Relaxed crystal structures

Hf5N2 (C2/c), relaxed in PBEsol:
{"group": "C2/c", "cell": {"a": 14.107, "b": 5.452, "c": 6.059, "beta": 104.53}, "sites": [["Hf", "4e", 0, 0.0863, 0.25], ["Hf", "8f", 0.1018, 0.4263, 0.9634], ["Hf", "8f", 0.2029, 0.075, 0.6399], ["N", "8f", 0.1505, 0.2472, 0.3019]]}
